Relaxed structures: Im-3m Na(110) on Fm-3m HfB12(110)

6 cells of Na(110) on 2 of HfB12(110), with [1-1-1] along [001]; the film is strained by +1.6% and +1.6% in the plane and −1.2% along its normal. The learned potential PET-MAD placed the film on the substrate, for up to three pairs of terminations. DFT then relaxed up to 6 Å on each side of the interface, with the rest of the substrate held and the rest of the film rigid, and the same atoms of each slab alone.

The interface (B96Hf8Na24), relaxed in r2SCAN+rVV10:
128
Lattice="0 7.3636 0 -10.4137 0 0 0 0 33.6" pbc="T T F"
B -5.826 2.184 7.015
B -0.619 2.184 7.015
B -9.456 2.848 6.972
B -4.249 2.848 6.972
B -9.448 4.519 6.968
B -4.241 4.519 6.968
B -5.807 5.2 7.006
B -0.6 5.2 7.006
B -8.244 7.362 6.972
B -3.037 7.362 6.972
B -6.857 0.953 7.377
B -1.65 0.953 7.377
B -6.855 6.418 7.365
B -1.648 6.418 7.365
B -8.628 1.474 7.638
B -3.421 1.474 7.638
B -8.618 5.884 7.647
B -3.411 5.884 7.647
B -5.586 3.688 7.709
B -0.379 3.688 7.709
B -9.445 7.361 8.332
B -4.239 7.361 8.332
B -5.936 7.361 8.509
B -0.729 7.361 8.509
Hf -7.792 3.681 8.774
Hf -2.585 3.681 8.774
B -6.91 1.242 9.336
B -1.703 1.242 9.336
B -6.913 6.12 9.333
B -1.706 6.12 9.333
B -8.668 1.273 9.401
B -3.461 1.273 9.401
B -5.306 3.683 9.406
B -0.099 3.683 9.406
B -8.666 6.088 9.403
B -3.459 6.088 9.403
B -9.536 2.441 10.24
B -4.329 2.441 10.24
B -9.537 4.924 10.243
B -4.33 4.924 10.243
B -7.811 -0.001 10.254
B -2.604 -0.001 10.254
B -6.095 2.39 10.26
B -0.888 2.39 10.26
B -6.099 4.973 10.258
B -0.892 4.973 10.258
Hf -5.207 0 11.132
Hf 0 0 11.132
B -8.646 3.682 11.132
B -6.975 3.682 11.132
B -3.439 3.682 11.132
B -1.768 3.682 11.132
B -7.791 0 11.928
B -2.585 0 11.929
B -9.543 2.46 12.027
B -6.112 2.455 12.049
B -4.336 2.46 12.028
B -0.905 2.455 12.049
B -9.543 4.903 12.029
B -6.112 4.909 12.048
B -4.336 4.903 12.029
B -0.905 4.909 12.048
B -8.687 1.264 12.802
B -3.48 1.264 12.804
B -8.686 6.099 12.803
B -3.48 6.1 12.805
B -6.937 1.269 12.856
B -1.731 1.27 12.857
B -6.937 6.094 12.857
B -1.73 6.094 12.857
B -5.227 3.682 12.989
B -0.02 3.682 12.988
Hf -7.861 3.681 13.482
Hf -2.655 3.683 13.483
B -9.533 0 13.632
B -6.008 0 13.611
B -4.326 0 13.634
B -0.802 0 13.611
B -8.635 1.224 14.583
B -3.429 1.224 14.586
B -8.635 6.141 14.583
B -3.429 6.141 14.588
B -6.879 1.091 14.673
B -1.672 1.091 14.675
B -5.277 3.682 14.74
B -0.068 3.682 14.738
B -6.878 6.274 14.674
B -1.672 6.273 14.674
B -9.509 2.345 15.519
B -4.303 2.343 15.524
B -9.509 5.02 15.519
B -4.303 5.018 15.523
B -7.883 0.001 15.565
B -2.675 0.001 15.568
B -5.983 2.279 15.568
B -0.773 2.28 15.569
B -5.981 5.085 15.569
B -0.775 5.084 15.568
B -6.881 3.683 15.839
B -1.673 3.681 15.842
Hf -10.296 0 15.888
Hf -5.087 0.001 15.889
B -8.575 3.684 15.881
B -3.37 3.68 15.889
Na -7.763 1.709 17.53
Na -2.552 5.628 17.547
Na -7.749 5.672 17.54
Na -2.512 1.726 17.564
Na -10.327 3.703 17.796
Na -5.176 3.658 17.814
Na -4.356 0.128 20.365
Na -0.363 6.842 20.362
Na -7.517 1.604 20.988
Na -3.937 3.864 21.042
Na -7.455 5.208 20.988
Na -0.506 3.03 21.068
Na -9.192 0.352 23.774
Na -2.25 1.58 23.774
Na -5.721 2.807 23.774
Na -9.192 4.034 23.774
Na -2.25 5.262 23.774
Na -5.721 6.489 23.774
Na -3.985 0.357 26.695
Na -7.456 1.584 26.695
Na -0.514 2.811 26.695
Na -3.985 4.038 26.695
Na -7.456 5.266 26.695
Na -0.514 6.493 26.695

The strained slab of Im-3m Na(110) alone (Na24), relaxed in r2SCAN+rVV10:
24
Lattice="0 7.3636 0 -10.4137 0 0 0 0 22.4" pbc="T T F"
Na -9.142 0.348 6.838
Na -2.219 1.577 6.846
Na -5.689 2.802 6.839
Na -2.213 5.254 6.835
Na -9.157 4.031 6.851
Na -5.68 6.488 6.85
Na -3.955 0.366 9.731
Na -7.428 1.587 9.719
Na -0.483 2.798 9.721
Na -3.95 4.044 9.712
Na -7.423 5.267 9.722
Na -0.473 6.479 9.714
Na -9.156 0.358 12.644
Na -2.213 1.585 12.644
Na -5.684 2.813 12.644
Na -9.156 4.04 12.644
Na -2.213 5.267 12.644
Na -5.684 6.494 12.644
Na -3.949 0.362 15.565
Na -7.42 1.589 15.565
Na -0.477 2.817 15.565
Na -3.949 4.044 15.565
Na -7.42 5.271 15.565
Na -0.477 6.498 15.565

The interface (B96Hf8Na24), relaxed in r2SCAN+rVV10:
128
Lattice="0 7.3636 0 -10.4137 0 0 0 0 33.6" pbc="T T F"
B -8.672 3.676 6.916
B -6.93 3.676 6.917
B -3.465 3.676 6.916
B -1.723 3.676 6.917
Hf -10.405 7.362 6.948
Hf -5.198 7.362 6.948
B -9.578 2.297 7.191
B -6.032 2.289 7.188
B -4.372 2.297 7.191
B -0.825 2.289 7.188
B -9.576 5.055 7.21
B -6.033 5.064 7.203
B -4.369 5.055 7.21
B -0.826 5.064 7.203
B -7.818 0.001 7.296
B -2.611 0.001 7.296
B -5.214 3.675 8.064
B -0.007 3.675 8.064
B -8.696 1.183 8.158
B -6.915 1.168 8.152
B -3.489 1.183 8.158
B -1.708 1.168 8.152
B -8.696 6.181 8.162
B -6.914 6.196 8.155
B -3.489 6.181 8.162
B -1.707 6.196 8.155
B -9.569 0.002 9.188
B -6.044 0.002 9.19
B -4.362 0.002 9.188
B -0.837 0.002 9.19
Hf -7.808 3.687 9.311
Hf -2.601 3.687 9.311
B -5.207 3.682 9.813
B -0.001 3.682 9.813
B -8.68 1.29 9.948
B -6.938 1.29 9.944
B -3.473 1.29 9.948
B -1.732 1.29 9.944
B -8.678 6.077 9.95
B -6.938 6.078 9.947
B -3.471 6.077 9.95
B -1.731 6.078 9.947
B -7.808 0.002 10.822
B -2.601 0.002 10.822
B -9.531 2.461 10.769
B -6.087 2.459 10.769
B -4.325 2.461 10.769
B -0.88 2.459 10.769
B -9.532 4.905 10.768
B -6.088 4.905 10.768
B -4.325 4.905 10.768
B -0.881 4.905 10.768
Hf -10.351 7.361 11.527
Hf -5.242 7.359 11.538
B -8.64 3.684 11.737
B -3.421 3.682 11.739
B -6.936 3.682 11.766
B -1.714 3.682 11.804
B -7.851 0.003 12.536
B -2.712 0 12.544
B -6.096 2.332 12.546
B -0.851 2.299 12.526
B -9.524 2.379 12.535
B -9.523 4.989 12.535
B -6.094 5.027 12.549
B -0.849 5.069 12.523
B -4.329 2.454 12.59
B -4.325 4.908 12.596
B -0.072 3.683 13.268
B -1.619 1.057 13.423
B -8.713 1.205 13.431
B -3.444 1.285 13.433
B -5.391 3.676 13.384
B -3.436 6.073 13.446
B -8.72 6.172 13.431
B -6.914 6.194 13.445
B -1.613 6.315 13.416
B -6.908 1.168 13.451
Hf -7.907 3.707 14.082
Hf -2.413 3.683 14.247
B -5.912 7.355 14.354
B -4.216 7.36 14.495
B -0.807 0.006 14.631
B -9.485 0.011 14.665
B -0.038 3.679 14.889
B -5.58 3.657 15.057
B -8.579 1.461 15.201
B -3.458 1.459 15.188
B -8.607 5.919 15.2
B -3.457 5.909 15.21
B -1.708 1.366 15.31
B -1.708 5.998 15.287
B -6.84 1 15.381
B -6.867 6.342 15.366
B -8.158 0.001 15.945
B -5.716 2.114 15.868
B -9.444 2.788 15.928
B -4.292 2.836 15.93
B -9.448 4.585 15.92
B -4.334 4.553 15.926
B -5.86 5.125 15.864
B -0.796 2.671 15.997
B -0.794 4.701 15.981
B -2.768 7.362 15.952
Na -0.045 0.015 17.174
Na -5.272 7.241 17.262
Na -7.206 3.37 17.496
Na -2.732 1.968 17.822
Na -2.703 5.305 17.775
Na -10.255 3.75 18.318
Na -4.869 4.15 20.663
Na -8.207 5.537 20.711
Na -8.288 1.732 20.753
Na -1.305 6.728 20.827
Na -4.766 0.485 20.894
Na -1.446 3.012 21.149
Na -10.011 0.517 23.738
Na -3.068 1.744 23.738
Na -6.54 2.972 23.738
Na -10.011 4.199 23.738
Na -3.068 5.426 23.738
Na -6.54 6.653 23.738
Na -4.804 0.521 26.659
Na -8.275 1.748 26.659
Na -1.333 2.976 26.659
Na -4.804 4.203 26.659
Na -8.275 5.43 26.659
Na -1.333 6.657 26.659

The interface (B96Hf8Na24), relaxed in r2SCAN+rVV10:
128
Lattice="0 7.3636 0 -10.4137 0 0 0 0 34.56" pbc="T T F"
B -6.364 2.258 6.885
B -1.158 2.258 6.885
B -6.366 5.118 6.891
B -1.159 5.118 6.891
B -5.714 3.687 7.141
B -0.507 3.687 7.141
B -7.119 0.945 7.451
B -1.912 0.945 7.451
B -7.129 6.425 7.454
B -1.922 6.425 7.454
B -5.829 0 8.252
B -0.623 0 8.252
B -9.322 0.001 8.375
B -4.115 0.001 8.375
Hf -7.63 3.685 8.586
Hf -2.424 3.685 8.586
B -8.444 1.356 8.819
B -3.237 1.356 8.819
B -8.443 6.011 8.821
B -3.236 6.011 8.821
B -5.244 3.684 8.857
B -0.037 3.684 8.857
B -6.789 1.178 9.173
B -1.582 1.178 9.173
B -6.79 6.188 9.173
B -1.583 6.188 9.173
B -9.39 2.576 9.735
B -4.183 2.576 9.735
B -9.389 4.787 9.735
B -4.182 4.787 9.735
B -7.99 0.002 9.9
B -2.783 0.002 9.9
B -5.957 2.408 9.948
B -0.75 2.408 9.948
B -5.958 4.958 9.945
B -0.751 4.958 9.945
B -8.563 3.682 10.844
B -6.881 3.684 10.842
B -3.356 3.682 10.844
B -1.674 3.684 10.842
Hf -5.314 0.002 10.972
Hf -0.107 0.002 10.972
B -7.873 0 11.593
B -2.666 0 11.593
B -9.517 2.409 11.592
B -4.311 2.409 11.592
B -9.516 4.954 11.591
B -4.309 4.954 11.591
B -6.05 2.417 11.692
B -0.844 2.417 11.692
B -6.05 4.946 11.691
B -0.843 4.946 11.691
B -3.509 1.247 12.478
B -1.736 1.239 12.479
B -8.722 1.256 12.496
B -6.947 1.26 12.515
B -5.131 3.673 12.505
B -8.715 6.114 12.478
B -6.94 6.129 12.504
B -3.513 6.121 12.474
B -1.737 6.128 12.474
B -10.304 3.679 12.558
Hf -7.7 3.692 13.166
Hf -2.575 3.704 13.189
B -6.085 0.021 13.407
B -9.593 7.354 13.376
B -4.389 7.36 13.374
B -0.881 7.358 13.391
B -5.111 3.671 14.147
B -3.519 1.26 14.246
B -8.75 1.251 14.312
B -1.763 1.318 14.304
B -10.148 3.636 14.259
B -1.748 6.015 14.29
B -8.695 6.093 14.263
B -3.489 6.082 14.255
B -6.989 1.371 14.394
B -6.917 6.074 14.354
B -0.978 2.662 15.09
B -0.881 4.689 15.088
B -6.016 4.809 15.146
B -4.25 4.842 15.075
B -4.344 2.425 15.181
B -6.116 2.71 15.166
B -2.618 7.359 15.237
B -9.681 2.281 15.292
B -9.4 4.885 15.283
B -7.818 7.356 15.272
Hf -5.233 0.013 15.61
Hf -0.067 7.198 15.588
B -3.45 3.588 16.33
B -1.565 3.666 16.483
B -6.544 3.849 16.542
B -8.153 4.426 16.647
B -0.328 2.331 16.697
B -4.858 4.821 16.738
B -0.417 4.979 16.755
B -3.261 0.209 16.904
B -3.932 1.837 16.892
B -5.158 2.916 16.928
B -8.545 7.341 16.855
B -9.476 1.426 17.046
B -9.246 5.607 17.038
B -4.13 6.236 17.395
Na -7.117 1.844 18.293
Na -6.823 5.72 18.594
Na -0.513 7.291 18.738
Na -2.93 4.356 18.796
Na -10.018 3.579 18.888
Na -3.884 0.844 19.332
Na -8.698 1.042 21.749
Na -5.296 3.324 21.776
Na -1.693 2.275 21.934
Na -8.73 4.753 21.974
Na -1.781 5.937 21.955
Na -5.38 6.923 21.993
Na -3.531 0.986 24.813
Na -7.003 2.213 24.813
Na -0.06 3.441 24.813
Na -3.531 4.668 24.813
Na -7.003 5.895 24.813
Na -0.06 7.122 24.813
Na -8.738 0.99 27.734
Na -1.795 2.217 27.734
Na -5.267 3.445 27.734
Na -8.738 4.672 27.734
Na -1.795 5.899 27.734
Na -5.267 7.126 27.734
